Relaxed surfaces of SbTaO4F2 (C2)

Miller indices refer to the conventional cell with roughly a = 9.0 Å, b = 5.2 Å, c = 9.6 Å, beta = 108.2°. A slab's termination, or an adsorbate's site, needn't be the most stable one. Unless it was free, the lattice is the bulk crystal's, which may come from another functional.

A (001) slab (16 F, 32 O, 8 Sb and 8 Ta atoms), relaxed in r2SCAN:
64
Lattice="5.1826 0 0 0 9.17 0 0 0 33.1065" pbc="T T F"
F 2.472 7.695 7.231
F 4.928 4.065 7.291
F 0.469 1.642 7.662
Ta 5.15 3.038 8.852
Ta 2.488 7.724 9.079
O 1.889 0.144 9.731
O 3.973 1.877 9.709
O 4.173 7.409 9.721
O 1.582 2.987 9.781
O 4.489 4.601 9.795
O 1.418 6.418 9.762
Sb 2.461 1.643 10.889
Sb 5.021 6.044 10.899
O 3.454 0.435 12.013
O 0.867 1.516 11.955
O 3.444 6.108 11.995
F 0.424 7.815 11.979
F 3.063 3.255 12.056
O 0.874 4.986 12.1
Sb 5.046 0.333 13.087
Sb 2.466 4.935 13.163
O 4.081 8.255 14.247
O 1.414 9.116 14.214
O 4.572 1.804 14.28
O 1.524 3.652 14.301
O 4.036 4.552 14.251
O 1.962 6.39 14.333
Ta 5.096 3.34 15.147
Ta 2.498 7.957 15.148
F 2.875 0.311 16.537
F 3.581 2.947 16.547
F 3.615 6.823 16.53
F 0.99 2.231 16.559
F 0.284 4.867 16.569
F 1.023 7.525 16.576
Ta 2.505 1.838 17.959
Ta 5.089 6.39 17.958
O 4.115 1.525 18.806
O 1.98 3.374 18.826
O 4.554 7.957 18.774
O 1.445 0.626 18.856
O 4.006 5.232 18.893
O 1.49 6.093 18.86
Sb 5.057 0.243 19.943
Sb 2.455 4.845 20.019
O 3.466 0.192 21.006
F 0.472 1.923 21.05
O 0.863 4.742 21.093
F 3.015 6.532 21.128
O 0.852 8.239 21.111
O 3.458 3.662 21.151
Sb 5.052 3.535 22.217
Sb 2.43 8.304 22.207
O 1.898 0.577 23.311
O 4.173 2.19 23.325
O 4.009 7.929 23.345
O 1.381 3.3 23.398
O 4.481 5.033 23.375
O 1.582 6.938 23.385
Ta 5.079 6.624 24.028
Ta 2.559 2.139 24.254
F 3.061 3.536 25.445
F 2.336 1.112 25.815
F 5.063 6.653 25.875

A (11-1) slab (12 F, 24 O, 6 Sb and 6 Ta atoms), relaxed in r2SCAN with the first 20 atoms held:
48
Lattice="5.2666 0 0 0.1164 9.5452 0 0 0 28.437" pbc="T T F"
F 4.102 6.747 11.747
O 0.432 4.401 12.049
O 3.099 9.258 12.131
F 1.443 6.941 12.393
F 4.092 2.208 12.517
Sb 2.35 1.245 13.17
Ta 5.197 5.73 13.22
O 0.835 0.212 13.807
O 3.587 5.015 13.761
O 1.846 2.78 14.197
F 4.761 7.517 14.235
O 3.454 0.537 14.618
O 0.981 5.268 14.666
Sb 2.555 4.244 15.214
Ta 5.132 9.326 15.232
O 4.054 3.245 15.863
F 1.385 8.123 16.044
O 2.982 5.777 16.346
O 0.266 1.088 16.428
F 3.993 8.317 16.69
F 3.251 3.59 7.392
F 0.579 9.196 7.443
O 3.338 0.908 8.062
Ta 2.966 2.599 8.913
Sb 4.87 9.422 9.011
O 1.156 2.894 9.246
O 3.731 8.026 9.481
O 4.353 1.412 10.129
O 3.87 3.772 10.09
F 1.944 6.254 10.099
O 1.103 8.882 10.123
Ta 2.503 7.871 10.949
Sb 0.094 2.889 10.987
O 1.613 1.875 11.491
F 1.368 3.561 16.732
Sb 4.845 2.58 17.499
Ta 2.488 7.136 17.606
O 3.386 1.483 18.053
O 4.338 4.259 18.268
O 1.004 6.272 18.264
F 1.987 8.839 18.393
O 0.64 2.115 19.014
O 3.646 6.776 19.021
Sb 4.999 5.497 19.527
Ta 2.347 1.567 19.638
O 2.987 2.97 20.411
F 2.461 0.196 20.905
O 0.366 5.404 21.195

A (112) slab (16 F, 32 O, 8 Sb and 8 Ta atoms), relaxed in r2SCAN with the first 26 atoms held:
64
Lattice="5.2666 0 0 -2.267 13.9832 0 0 0 28.1175" pbc="T T F"
F 1.835 10.95 11.643
O 2.129 3.727 11.868
F -0.824 10.43 12.072
O 1.401 13.646 12.283
Ta 0.315 12.165 12.437
O 0.715 6.335 12.53
O 4.337 2.371 12.942
O -1.246 13.024 12.897
Sb -0.083 0.65 12.988
F 2.494 8.956 13.316
F 1.658 1.625 13.623
Sb 2.838 3.356 13.611
O 3.87 4.994 13.76
O 0.832 11.569 14.106
Ta 0.213 5.77 14.209
O 1.264 4.258 14.343
F -0.882 7.522 14.576
O 4.679 0.298 14.801
F 1.726 7.002 15.005
O -1.316 10.218 15.216
Ta 2.865 8.736 15.37
O 3.265 2.907 15.464
O 1.304 9.596 15.83
Sb 0.2 11.205 15.921
O -0.647 12.926 15.875
F -0.223 5.527 16.25
F 0.22 0.644 8.107
O 1.092 3.028 9.181
O 3.861 3.295 9.263
Ta 4.985 1.683 9.535
O 3.464 10.046 9.468
F 3.318 0.859 9.769
O 1.781 5.871 9.8
Sb 2.365 4.084 10.043
F -0.748 5.392 10.386
O 1.39 8.472 10.469
F -0.073 12.262 10.563
Sb 0.393 6.933 10.777
Ta 3.014 9.456 10.999
O 0.448 1.137 11.125
O -1.232 7.806 11.108
F 1.934 12.209 16.5
Sb -2.151 13.914 16.547
O 1.193 1.54 16.808
O 3.502 7.814 16.846
Ta 2.796 2.407 17.12
O 3.848 0.9 17.342
F 1.617 3.978 17.585
O -0.041 11.11 18.029
F 4.135 3.591 18.083
O 2.414 9.645 18.141
O 1.34 6.748 18.172
O -1.751 13.285 18.305
Ta 0.188 5.304 18.541
Sb 2.898 7.767 18.702
F -0.467 8.653 19.047
O 3.901 6.23 19.179
Sb 1.066 9.983 19.457
Ta -1.352 12.024 19.617
O 0.764 4.65 20.012
O 2.231 11.484 20.077
O 1.97 8.464 20.316
O -0.288 10.722 20.558
F -0.925 13.326 20.846

A (100) slab (12 F, 24 O, 6 Sb and 6 Ta atoms), relaxed in r2SCAN:
48
Lattice="5.1826 0 0 0 9.6555 0 0 0 27.799" pbc="T T F"
F 2.208 5.454 7.028
O 4.4 8.92 7.106
O 1.783 8.163 8.247
Ta 2.44 6.492 8.538
Sb 0.213 9.451 8.506
O 1.433 1.167 8.958
O 4.21 6.397 9.1
O 4.072 0.773 9.625
F 2.921 3.299 9.822
O 1.405 5.842 9.897
F 0.284 8.442 10.241
Ta 2.602 1.521 10.417
Sb 5.034 6.521 10.906
O 3.351 7.332 11.325
F 0.991 2.507 11.425
O 2.129 0.115 11.611
O 4.629 4.794 11.612
F 3.652 2.259 12.09
O 0.848 7.144 12.408
Sb 2.428 8.229 12.745
Ta 5.095 3.51 12.877
O 1.506 4.218 13.487
O 4.021 9.062 13.53
F 0.304 1.737 13.9
F 3.008 6.565 13.9
O 4.021 4.068 14.269
O 1.506 8.912 14.312
Ta 5.095 9.62 14.922
Sb 2.428 4.901 15.054
O 0.848 5.986 15.391
F 3.652 1.215 15.709
O 2.129 3.36 16.188
O 4.629 8.336 16.187
F 0.991 0.967 16.374
O 3.351 5.797 16.474
Sb 5.034 6.609 16.893
Ta 2.602 1.954 17.383
F 0.284 4.688 17.558
O 1.405 7.288 17.902
F 2.921 0.175 17.977
O 4.072 2.702 18.174
O 4.21 6.733 18.699
O 1.433 2.307 18.841
Sb 0.213 3.679 19.293
Ta 2.44 6.638 19.261
O 1.783 4.967 19.552
O 4.4 4.21 20.693
F 2.208 7.676 20.771

A (31-3) slab (20 F, 40 O, 10 Sb and 10 Ta atoms), relaxed in r2SCAN with the first 32 atoms held:
80
Lattice="9.0253 0 0 -3.0053 10.4213 0 0 0 26.5637" pbc="T T F"
F 0.97 8.527 11.421
F 4.809 8.522 11.439
F 2.602 3.353 11.488
O 6.105 3.394 11.495
O 7.357 0.906 11.687
Sb 7.426 4.766 11.725
O 5.959 6.058 11.694
Ta 5.88 10.304 11.718
O -0.144 3.53 11.87
F -1.626 8.89 12.043
O 3.185 6.342 12.129
O 4.652 1.124 12.202
O 1.077 1.176 12.224
O -0.456 6.289 12.161
Sb 1.258 2.944 13.041
Ta -0.131 7.847 13.084
F 0.247 9.809 13.735
F 5.434 9.814 13.718
F 7.066 4.641 13.785
O 1.544 4.682 13.792
Ta 4.324 1.17 14.015
O 2.795 2.194 13.984
Sb 2.865 6.053 14.022
O 1.397 7.346 13.991
O 4.32 4.817 14.167
F 2.839 10.177 14.34
O -1.376 7.629 14.425
O 0.091 2.411 14.498
O 5.541 2.463 14.52
O 4.008 7.576 14.458
Sb 5.722 4.231 15.338
Ta 4.333 9.135 15.381
F -0.489 6.218 6.941
O -0.427 3.535 7.543
O 1.888 8.945 7.583
Sb 1.275 0.397 8.396
Ta -0.089 5.065 8.356
O 1.752 4.774 8.826
O -0.223 9.847 9.141
O 1.684 2.133 9.177
F 0.413 7.123 9.197
F 7.042 1.969 9.257
F 5.436 7.299 9.256
Ta 1.4 8.877 9.3
O 4.38 2.242 9.497
Sb 2.971 3.488 9.549
O -1.264 4.987 9.808
O 4.144 4.966 9.823
F 2.898 7.556 9.776
O -2.83 10.277 9.893
O 2.502 10.28 9.94
Sb 5.845 1.641 10.69
Ta 4.472 6.588 10.736
F 7.681 0.686 15.924
F 3.937 0.716 15.982
O 5.983 5.98 16.027
F 2.591 5.98 16.13
O 7.246 3.496 16.317
O -0.242 5.992 16.309
Sb -1.705 7.33 16.336
O 5.87 8.666 16.257
Ta -0.286 2.431 16.351
F 1.375 1.069 16.488
O -0.458 8.808 16.622
O 4.488 3.752 16.772
O 3.13 8.878 16.806
O 1.015 3.717 16.991
Sb 1.176 5.578 17.458
Ta -0.451 10.343 17.659
F 8.473 1.746 18.092
F -1.884 7.066 18.197
O 1.16 7.278 18.348
Ta 3.739 3.609 18.451
F 2.868 1.88 18.579
Sb 2.456 8.677 18.588
O 1.246 10.108 18.63
O 2.523 5.059 18.738
O -1.619 9.943 18.867
O 4.958 3.734 19.642
O 3.703 8.445 19.885

A (110) slab (24 F, 48 O, 12 Sb and 12 Ta atoms), relaxed in r2SCAN with the first 38 atoms held:
96
Lattice="9.546 0 0 2.6853 10.1852 0 0 0 28.2305" pbc="T T F"
O 1.594 1.202 11.776
Sb 1.412 5.069 11.784
O 2.936 6.295 11.776
Sb 2.755 10.162 11.784
O 9.429 3.922 11.894
O 10.772 9.015 11.894
F 4.092 2.081 12.441
F 5.435 7.174 12.441
F 8.631 1.456 12.893
F 9.974 6.549 12.893
Sb 7.957 3.435 13.022
Sb 9.299 8.528 13.022
O 5.83 0.117 13.106
O 7.173 5.209 13.106
O 2.106 4.445 13.5
O 3.449 9.537 13.5
O 6.418 2.699 13.975
O 7.761 7.791 13.975
Ta 5.096 1.433 14.166
Ta 6.439 6.526 14.166
F 3.314 0.331 14.324
F 4.657 5.424 14.324
O 8.937 3.698 14.646
O 10.28 8.791 14.646
F 3.867 2.935 14.986
F 5.209 8.027 14.986
Ta 2.844 4.769 15.154
Ta 4.186 9.862 15.154
O 1.056 1.459 15.301
O 2.399 6.552 15.301
O 5.545 0.78 15.833
O 6.888 5.872 15.833
Sb 9.551 2.803 16.227
O 1.53 4.029 16.219
Sb 10.894 7.896 16.227
O 2.872 9.121 16.219
O 8.022 1.656 16.337
O 9.365 6.749 16.337
O 8.457 0.733 6.891
F 9.913 5.295 7.338
F 5.378 4.333 8.224
F 6.477 9.494 8.344
O 8.434 7.649 8.444
Sb 8 0.494 8.687
O 7.256 2.324 8.675
F 11.173 8.832 8.661
Sb 9.162 6.009 8.864
O 3.564 6.653 9.028
O 2.197 1.541 9.056
O 7.767 4.94 9.399
O 8.964 10.167 9.364
Ta 6.387 3.628 9.649
Ta 7.636 8.939 9.713
F 4.751 2.46 9.937
F 6.137 7.525 9.965
O 8.988 0.943 10.235
O 10.403 6.117 10.221
Ta 2.863 1.949 10.637
Ta 4.253 6.984 10.632
O 2.361 3.771 10.721
F 5.262 5.14 10.667
F 3.886 0.074 10.794
O 3.777 8.815 10.796
O 8.335 8.193 11.327
O 6.979 3.095 11.373
F 3.963 4.881 16.928
F 5.305 9.975 16.928
F 8.611 4.245 17.343
F 9.976 9.355 17.367
Sb 6.536 1.187 17.452
Sb 7.889 6.286 17.458
O 5.776 2.939 17.559
O 7.12 8.04 17.556
O 0.685 2.156 17.981
O 2.028 7.212 17.959
O 5.19 0.403 18.563
O 6.517 5.513 18.552
Ta 5.156 4.234 18.762
Ta 6.491 9.321 18.769
O 7.69 1.428 19.034
F 3.236 3.222 19.039
O 9.064 6.437 19.002
F 4.582 8.292 19.032
Ta 2.803 7.5 19.537
F 2.601 0.764 19.567
Ta 1.466 2.457 19.556
F 3.945 5.838 19.57
O 10.478 4.156 20.029
O 11.85 9.244 19.951
O 5.602 3.582 20.301
O 6.931 8.629 20.292
Sb 8.233 0.606 20.634
Sb 9.472 5.736 20.722
O 9.885 1.608 20.81
O 11.212 6.702 20.772
O 7.331 0.303 22.156

A (10-1) slab (12 F, 24 O, 6 Sb and 6 Ta atoms), relaxed in r2SCAN with the first 20 atoms held:
48
Lattice="5.1826 0 0 0 10.846 0 0 0 26.4288" pbc="T T F"
F 3.134 0 11.293
O 4.662 2.71 11.252
F 2.984 5.423 11.293
O 4.662 8.136 11.334
O 0.982 0.931 12.783
O 1.527 3.668 12.838
F 1.114 6.491 12.911
O 1.606 9.177 12.869
Sb 5.154 2.521 13.121
Ta 0.012 8.271 13.093
Ta 2.604 5.076 13.336
Sb 2.563 10.825 13.308
F 3.705 6.856 13.518
O 3.573 1.57 13.646
O 4.197 4.17 13.56
O 4.118 9.679 13.59
F 0.543 2.501 15.136
O 2.071 5.211 15.095
F 0.393 7.924 15.136
O 2.071 10.637 15.177
O 1.941 5.632 7.443
F 0.458 2.928 7.638
O 4.178 6.668 8.8
O 3.953 1.167 8.863
O 3.548 9.247 8.924
F 3.63 3.937 9.061
Ta 2.51 5.691 9.052
O 0.915 9.842 9.181
Ta 5.126 2.579 9.413
Sb 2.567 10.811 9.38
Sb 5.101 8.168 9.473
O 1.454 1.475 9.723
F 1.081 4.294 9.74
O 1.527 7.192 9.742
O 3.449 3.344 16.456
O 4.093 6.138 16.628
F 3.765 9.163 16.817
Ta 2.469 10.739 16.936
Sb 5.06 2.538 17.017
Sb 2.547 5.048 17.028
O 4.027 0.89 17.26
O 1.33 1.272 17.435
Ta 5.11 7.521 17.361
O 0.887 4.014 17.531
O 1.574 6.613 17.541
F 1.275 9.374 17.655
F 3.196 4.623 18.76
O 4.543 7.676 18.971

A (13-2) slab (28 F, 56 O, 14 Sb and 14 Ta atoms), relaxed in r2SCAN with the first 60 atoms held:
112
Lattice="9.546 0 0 1.2142 13.9442 0 0 0 29.5527" pbc="T T F"
O 9.64 11.751 11.673
Sb 2.868 1.66 11.904
F 6.894 5.804 12.113
F 6.732 3.074 12.318
O 2.674 10.939 12.346
O 9.231 4.175 12.366
Ta 5.664 7.484 12.438
O 4.93 9.174 12.46
O 5.151 11.935 12.516
Ta 9.195 13.218 12.696
O 1.887 0.423 12.987
O 4.406 1.621 13.107
F 2.193 3.268 13.065
Sb 1.209 5.115 13.153
O 9.704 6.741 13.296
F 7.446 8.232 13.262
O 9.997 9.512 13.251
Sb 4.146 10.595 13.527
F 6.958 0.794 13.736
F 8.011 12.008 13.941
O 2.738 5.929 13.969
O 10.509 13.11 13.989
Ta 5.728 2.474 14.061
O 4.994 4.165 14.083
O 5.215 6.925 14.139
Ta 9.259 8.208 14.319
O 3.166 9.357 14.61
O 5.685 10.555 14.729
F 3.472 12.202 14.688
Sb 1.273 0.105 14.776
O 0.222 1.731 14.919
F 7.51 3.222 14.885
O 0.515 4.502 14.874
Sb 4.21 5.585 15.15
F 8.236 9.729 15.359
O 2.802 0.919 15.592
F 8.075 6.998 15.564
O 1.027 8.1 15.611
Ta 7.007 11.408 15.684
O 6.272 13.099 15.706
O 5.279 1.915 15.762
Ta 9.323 3.198 15.942
O 3.23 4.347 16.233
F 3.536 7.192 16.311
O 5.749 5.545 16.352
Sb 2.552 9.039 16.399
O 1.501 10.665 16.542
F 8.789 12.157 16.508
O 1.793 13.437 16.496
Sb 4.274 0.575 16.772
F 8.3 4.719 16.982
F 8.139 1.988 17.187
O 1.092 3.09 17.234
O 4.081 9.853 17.215
Ta 7.071 6.398 17.307
O 6.337 8.089 17.328
O 6.558 10.849 17.385
Ta 1.056 12.132 17.565
F 3.6 2.182 17.934
O 4.508 13.282 17.855
O 3.212 2.299 8.264
F 5.933 2.058 8.699
O 3.785 4.994 8.775
Ta 4.439 3.103 9.163
F 2.51 7.515 9.437
F 6.827 11.843 9.698
Sb 9.441 1.234 9.894
O 4.046 11.786 9.915
O 8.385 2.84 9.98
F 6.125 4.389 9.998
O 8.709 5.633 9.987
Sb 3.128 5.945 10.217
O 3.701 0.387 10.706
O 1.377 2.078 10.787
F 6.579 7.934 10.823
Ta 5.415 12.502 10.751
O 3.851 3.082 10.945
Ta 7.935 4.402 10.966
O 1.716 5.385 11.265
O 4.317 6.546 11.492
Sb 1.159 10.126 11.507
O 8.693 0.557 11.583
F 7.405 13.299 11.773
Sb 2.567 4.077 18.002
F 8.804 7.135 17.988
O 5.684 0.526 18.091
O 1.916 8.552 18.149
O 1.386 5.56 18.206
Sb 5.554 9.508 18.353
F 9.458 13.434 18.572
O 4.112 4.928 18.745
Ta 7.101 1.35 19.019
O 6.72 5.751 19.03
O 2.225 11.858 18.993
O 6.348 3.065 19.292
Ta 1.274 7.143 19.251
O 1.175 0.511 19.495
Sb 3.689 13.024 19.518
F 8.975 2.277 19.678
O 2.082 3.384 19.808
F 4.745 11.484 19.87
Sb 5.462 4.715 20.041
O 5.783 9.044 20.072
O 2.587 6.891 20.35
F 9.439 7.541 20.461
O 6.984 0.646 20.594
Ta 1.169 2.037 20.626
O 4.361 13.756 21.24
O 5.168 3.332 21.27
F 5.334 6.096 21.292
O 2.571 1.055 21.5
F 0.337 2.537 22.209

A (13-2) slab (28 F, 56 O, 14 Sb and 14 Ta atoms), relaxed in r2SCAN with the first 60 atoms held:
112
Lattice="9.546 0 0 1.2142 13.9442 0 0 0 29.5527" pbc="T T F"
O 9.64 11.751 11.673
Sb 2.868 1.66 11.904
F 6.894 5.804 12.113
F 6.732 3.074 12.318
O 2.674 10.939 12.346
O 9.231 4.175 12.366
Ta 5.664 7.484 12.438
O 4.93 9.174 12.46
O 5.151 11.935 12.516
Ta 9.195 13.218 12.696
O 1.887 0.423 12.987
O 4.406 1.621 13.107
F 2.193 3.268 13.065
Sb 1.209 5.115 13.153
O 9.704 6.741 13.296
F 7.446 8.232 13.262
O 9.997 9.512 13.251
Sb 4.146 10.595 13.527
F 6.958 0.794 13.736
F 8.011 12.008 13.941
O 2.738 5.929 13.969
O 10.509 13.11 13.989
Ta 5.728 2.474 14.061
O 4.994 4.165 14.083
O 5.215 6.925 14.139
Ta 9.259 8.208 14.319
O 3.166 9.357 14.61
O 5.685 10.555 14.729
F 3.472 12.202 14.688
Sb 1.273 0.105 14.776
O 0.222 1.731 14.919
F 7.51 3.222 14.885
O 0.515 4.502 14.874
Sb 4.21 5.585 15.15
F 8.236 9.729 15.359
O 2.802 0.919 15.592
F 8.075 6.998 15.564
O 1.027 8.1 15.611
Ta 7.007 11.408 15.684
O 6.272 13.099 15.706
O 5.279 1.915 15.762
Ta 9.323 3.198 15.942
O 3.23 4.347 16.233
F 3.536 7.192 16.311
O 5.749 5.545 16.352
Sb 2.552 9.039 16.399
O 1.501 10.665 16.542
F 8.789 12.157 16.508
O 1.793 13.437 16.496
Sb 4.274 0.575 16.772
F 8.3 4.719 16.982
F 8.139 1.988 17.187
O 1.092 3.09 17.234
O 4.081 9.853 17.215
Ta 7.071 6.398 17.307
O 6.337 8.089 17.328
O 6.558 10.849 17.385
Ta 1.056 12.132 17.565
F 3.6 2.182 17.934
O 4.508 13.282 17.855
O 3.211 2.299 8.264
F 5.932 2.061 8.699
O 3.784 4.996 8.776
Ta 4.438 3.105 9.163
F 2.507 7.518 9.438
F 6.828 11.864 9.681
Sb 9.443 1.231 9.892
O 4.055 11.768 9.928
O 8.397 2.848 9.971
F 6.126 4.39 9.997
O 8.707 5.634 9.995
Sb 3.125 5.948 10.217
O 3.701 0.386 10.705
O 1.375 2.077 10.792
F 6.578 7.934 10.822
Ta 5.423 12.506 10.755
O 3.852 3.082 10.945
Ta 7.932 4.394 10.97
O 1.712 5.386 11.263
O 4.315 6.545 11.493
Sb 1.157 10.126 11.507
O 8.685 0.559 11.583
F 7.399 13.292 11.774
Sb 2.572 4.075 18.005
F 8.809 7.14 17.988
O 5.682 0.524 18.089
O 1.913 8.55 18.149
O 1.386 5.558 18.212
Sb 5.557 9.508 18.349
F 9.456 13.421 18.577
O 4.107 4.935 18.747
Ta 7.096 1.361 19.019
O 6.709 5.747 19.017
O 2.228 11.85 18.99
Ta 1.264 7.143 19.246
O 6.362 3.079 19.264
O 1.176 0.502 19.498
Sb 3.69 13.018 19.516
F 8.981 2.272 19.68
O 2.076 3.379 19.806
F 4.747 11.472 19.858
Sb 5.462 4.686 20.043
O 5.803 9.051 20.072
O 2.579 6.903 20.354
F 9.432 7.536 20.46
O 6.979 0.664 20.597
Ta 1.171 2.03 20.628
O 4.365 13.746 21.239
O 5.042 3.362 21.296
F 5.382 6.094 21.274
O 2.579 1.046 21.498
F 0.345 2.528 22.213

A (021) slab (20 F, 40 O, 10 Sb and 10 Ta atoms), relaxed in r2SCAN with the first 32 atoms held:
80
Lattice="9.17 0 0 -1.3308 9.4527 0 0 0 27.3533" pbc="T T F"
O 4.698 5.258 11.476
F 1.627 2.843 11.737
Ta 3.15 4.299 11.757
O 5.874 0.307 12.194
O 0.411 0.311 12.277
Sb 6.161 6.256 12.272
F 8.151 2.633 12.427
F 4.273 2.657 12.434
O 3.141 0.218 12.734
Sb 0.347 8.403 12.884
F 7.839 7.173 13.127
Ta 4.689 0.885 13.478
O 2.843 4.709 13.53
O 6.55 4.757 13.462
O 1.497 7.021 13.541
O 5.011 7.084 13.559
O 0.113 4.548 13.968
F 6.212 2.132 14.229
Ta 7.735 3.588 14.249
O -0.042 9.049 14.686
Sb 1.576 5.545 14.764
O 3.665 9.054 14.769
F 3.566 1.923 14.919
F 8.858 1.947 14.926
O 6.395 8.96 15.226
Sb 4.932 7.693 15.376
F 3.254 6.462 15.62
Ta 0.104 0.175 15.97
O 1.965 4.046 15.954
O 7.429 3.999 16.023
O 6.082 6.311 16.033
O 0.426 6.373 16.051
F 6.089 2.185 7.288
O 3.345 1.98 7.705
Sb 1.527 0.218 7.856
O 6.853 5.65 8.1
F 7.933 8.48 8.392
Ta 4.799 2.342 8.627
O 1.573 8.519 8.565
O 4.269 7.889 8.77
O 0.364 5.913 8.927
O 3.566 6.685 9.066
Ta 7.885 5.035 9.326
F 6.282 3.547 9.509
O 1.257 1.098 9.646
O 4.975 0.888 9.71
F -0.334 3.234 9.75
Sb 1.683 7.044 9.783
F 3.66 3.412 9.929
O 7.669 0.762 10.196
Sb 4.802 8.944 10.417
Ta 0.027 1.524 10.91
O 2.012 5.461 10.948
O 7.489 5.526 11.085
O 6.099 7.738 11.098
O 0.434 7.765 11.084
F 3.113 8 11.12
O 4.756 3.711 16.379
F 1.531 1.475 16.785
Ta 3.134 2.907 16.793
Sb 6.106 4.824 17.212
O 4.587 8.279 17.202
O -0.978 8.436 17.42
F 7.959 1.082 17.496
F 4.04 1.239 17.701
O 1.726 8.321 17.669
Sb 0.287 7.038 17.787
F 7.823 5.834 18.066
Ta 3.377 8.824 18.425
O 3.047 3.663 18.462
O 4.927 5.712 18.458
O 6.516 3.518 18.613
O 1.474 5.66 18.827
Ta 7.706 2.194 19.12
O 0.095 2.907 19.062
F 5.929 0.674 19.309
Sb 3.436 5.32 19.656
O 0.636 6.666 19.665
O 3.423 7.53 19.677
F 7.575 1.838 20.952

A (130) slab (28 F, 56 O, 14 Sb and 14 Ta atoms), relaxed in r2SCAN with the first 49 atoms held:
112
Lattice="9.6555 0 0 -4.6358 13.207 0 0 0 28.5196" pbc="T T F"
O 4.892 5.46 11.717
O 4.029 8.11 11.693
Sb 6.494 4.401 12.007
O 9.033 0.402 12.237
F 8.11 3.109 12.331
F 3.924 1.203 12.532
Ta 3.574 6.505 12.47
O 2.755 11.508 12.453
O -1.418 9.642 12.554
O -2.371 12.242 12.6
Ta -0.099 8.388 12.846
F 1.737 7.372 13.031
O 0.99 2.464 13.206
F 2.641 4.792 13.25
Sb -3.019 10.507 13.229
O 7.188 5.645 13.286
O 6.437 0.718 13.411
O 5.575 3.369 13.387
Sb 3.403 12.867 13.701
O 5.942 8.867 13.931
F 5.02 11.575 14.025
O 4.3 6.766 14.147
Ta 5.119 1.764 14.163
O 0.128 4.901 14.248
F 0.834 9.669 14.226
O -0.825 7.501 14.294
Ta 1.446 3.646 14.54
F 3.282 2.63 14.725
F 4.186 0.05 14.944
Sb -1.474 5.766 14.922
O -2.1 10.93 14.9
O 8.733 0.904 14.98
O 3.347 9.184 15.105
O 2.484 11.834 15.081
Sb 4.948 8.126 15.395
O 7.487 4.126 15.625
F 6.565 6.834 15.719
O 5.845 2.025 15.841
O 1.673 0.16 15.942
F 2.379 4.928 15.92
Ta 2.028 10.23 15.857
O 0.72 2.76 15.988
Ta -1.645 12.112 16.234
F 0.192 11.096 16.419
Sb 0.071 1.025 16.616
O -0.555 6.188 16.594
F 1.096 8.516 16.638
O 5.642 9.369 16.674
O 4.029 7.093 16.775
F 4.084 13.197 7.591
F 3.775 2.487 7.673
O 6.4 1.838 8.027
O 1.138 3.193 8.164
F 2.886 5.452 8.293
O 5.545 4.531 8.413
O 0.334 5.857 8.77
Sb 7.723 0.885 8.868
Ta 5.04 2.966 8.983
F -1.961 7.716 8.993
Ta 1.674 4.392 9.285
F 0.69 10.572 9.478
O -2.061 11.85 9.849
F 4.309 0.952 9.917
O 8.767 2.021 9.863
Sb -1.021 6.377 9.868
O 2.332 12.779 9.919
F 3.342 3.516 10.041
O 3.341 10.191 10
Sb 4.964 9.148 10.31
O 7.38 5.177 10.443
O 5.96 3.053 10.717
O 1.642 1.132 10.772
Ta 1.946 11.136 10.781
O 0.655 3.819 10.873
F 2.341 5.989 10.94
Ta -1.603 13.063 11.049
O -0.459 7.249 11.417
Sb 0.147 2.052 11.533
F 0.215 12.069 11.521
O 5.623 10.384 11.619
F 1.199 9.439 11.688
O 4.781 4.304 16.905
Sb 6.481 3.433 17.094
O 4.357 12.547 17.208
F 8.145 2.138 17.334
F 3.899 0.088 17.633
O 2.627 10.43 17.622
Ta 3.647 5.555 17.753
O -1.284 8.7 17.752
O -2.285 11.229 17.766
Ta -0.044 7.343 17.871
O 7.263 4.873 18.163
F 1.835 6.802 18.274
Sb -3.031 9.537 18.291
O 0.769 1.232 18.407
O 1.777 12.987 18.374
F 2.244 4.358 18.687
Sb 3.345 11.897 18.665
O 6.067 2.589 18.788
F 3.345 2.148 18.861
Ta 5.085 0.987 19.02
F 5.027 10.621 18.964
O 4.533 5.845 19.211
O -0.6 6.52 19.444
Ta 1.412 2.656 19.467
O -0.189 3.694 19.64
O 6.537 8.538 19.815
Sb -1.619 4.916 19.886
O 3.39 12.021 20.492
O 4.949 0.628 20.682
O 1.662 2.085 21.055
O 7.234 4.917 21.507
